Relaxed crystal structures

CuHgMn2O6 (C2/m), relaxed in r2SCAN:
{"group": "C2/m", "cell": {"a": 14.752, "b": 2.883, "c": 7.288, "beta": 111.43}, "sites": [["Cu", "2a", 0, 0, 0], ["Hg", "2c", 0, 0, 0.5], ["Mn", "4i", 0.3374, 0, 0.115], ["O", "4i", 0.1387, 0, 0.6981], ["O", "4i", 0.1988, 0, 0.0674], ["O", "4i", 0.4642, 0, 0.1355]]}

La2CuMnO6 (P21/c), relaxed in r2SCAN:
{"group": "P2_1/n", "cell": {"a": 5.594, "b": 5.555, "c": 7.55, "beta": 90.67}, "sites": [["La", "4e", 0.9956, 0.0267, 0.2503], ["Cu", "2c", 0, 0.5, 0], ["Mn", "2b", 0.5, 0, 0], ["O", "4e", 0.0712, 0.4879, 0.2518], ["O", "4e", 0.7098, 0.2637, 0.0381], ["O", "4e", 0.7607, 0.7871, 0.0374]]}

CuMnVO4 (Imma), relaxed in r2SCAN:
{"group": "Imma", "cell": {"a": 5.989, "b": 6.559, "c": 7.93}, "sites": [["Mn", "4a", 0, 0, 0], ["Cu", "4d", 0.25, 0.25, 0.75], ["V", "4e", 0, 0.25, 0.3922], ["O", "8h", 0, 0.0411, 0.2668], ["O", "8i", 0.243, 0.25, -0.0099]]}

CuMn2SbO6 (R3), relaxed in r2SCAN:
{"group": "R3", "cell": {"a": 5.139, "c": 14.544}, "sites": [["Cu", "3a", 0, 0, 0.372], ["Mn", "3a", 0, 0, 0.6192], ["Mn", "3a", 0, 0, 0.1355], ["Sb", "3a", 0, 0, 0.8208], ["O", "9b", 0.3145, 0.0093, 0.2159], ["O", "9b", 0.6764, 0.9594, 0.7313]]}

Cu2MnTaO6 (C2/m), relaxed in r2SCAN:
{"group": "I2/m", "cell": {"a": 7.346, "b": 7.485, "c": 7.347, "beta": 89.73}, "sites": [["Cu", "2a", 0, 0, 0], ["Cu", "2b", 0, 0.5, 0], ["Cu", "2d", 0.5, 0, 0], ["Cu", "2c", 0.5, 0.5, 0], ["Mn", "4e", 0.25, 0.25, 0.25], ["Ta", "4f", 0.25, 0.25, 0.75], ["O", "4i", 0.1779, 0, 0.3036], ["O", "4i", 0.1838, 0, 0.6918], ["O", "8j", 0.0041, 0.3067, 0.1819], ["O", "8j", 0.3059, 0.1809, 0.0039]]}

Bi2CuMnO6 (P21/c), relaxed in r2SCAN:
{"group": "P2_1/n", "cell": {"a": 5.373, "b": 5.914, "c": 7.427, "beta": 90.08}, "sites": [["Bi", "4e", 0.99, 0.0695, 0.238], ["Cu", "2c", 0, 0.5, 0], ["Mn", "2b", 0.5, 0, 0], ["O", "4e", 0.0868, 0.4616, 0.2514], ["O", "4e", 0.6895, 0.2664, 0.0544], ["O", "4e", 0.7996, 0.8295, 0.0294]]}

Bi2CuMnO6 (P1), relaxed in r2SCAN:
{"group": "P1", "cell": {"a": 5.314, "b": 5.364, "c": 5.622, "alpha": 118.43, "beta": 117.14, "gamma": 90.12}, "sites": [["Bi", "1a", 0, 0, 0], ["Bi", "1a", 0.4948, 0.506, 0.0008], ["Cu", "1a", 0.728, 0.1865, 0.4609], ["Mn", "1a", 0.2073, 0.66, 0.427], ["O", "1a", 0.0458, 0.408, 0.9652], ["O", "1a", 0.3676, 0.8592, 0.8613], ["O", "1a", 0.3997, 0.3571, 0.4339], ["O", "1a", 0.5119, 0.8573, 0.4377], ["O", "1a", 0.8802, 0.3938, 0.3279], ["O", "1a", 0.9516, 0.8914, 0.342]]}

Gd2CuMnO6 (P21/c), relaxed in r2SCAN:
{"group": "P2_1/n", "cell": {"a": 5.326, "b": 5.696, "c": 7.353, "beta": 89.8}, "sites": [["Gd", "4e", 0.9831, 0.0734, 0.2501], ["Cu", "2c", 0, 0.5, 0], ["Mn", "2b", 0.5, 0, 0], ["O", "4e", 0.0983, 0.4695, 0.2505], ["O", "4e", 0.6768, 0.2869, 0.051], ["O", "4e", 0.7925, 0.8223, 0.0474]]}

CuMnTeO6 (C2), relaxed in r2SCAN:
{"group": "C2", "cell": {"a": 5.111, "b": 8.403, "c": 4.524, "beta": 96.67}, "sites": [["Cu", "2a", 0, 0, 0], ["Mn", "2b", 0, 0.332, 0.5], ["Te", "2b", 0, 0.6667, 0.5], ["O", "4c", 0.6169, -0.0055, 0.2724], ["O", "4c", 0.1583, 0.1761, 0.2652], ["O", "4c", 0.1636, 0.8236, 0.2662]]}
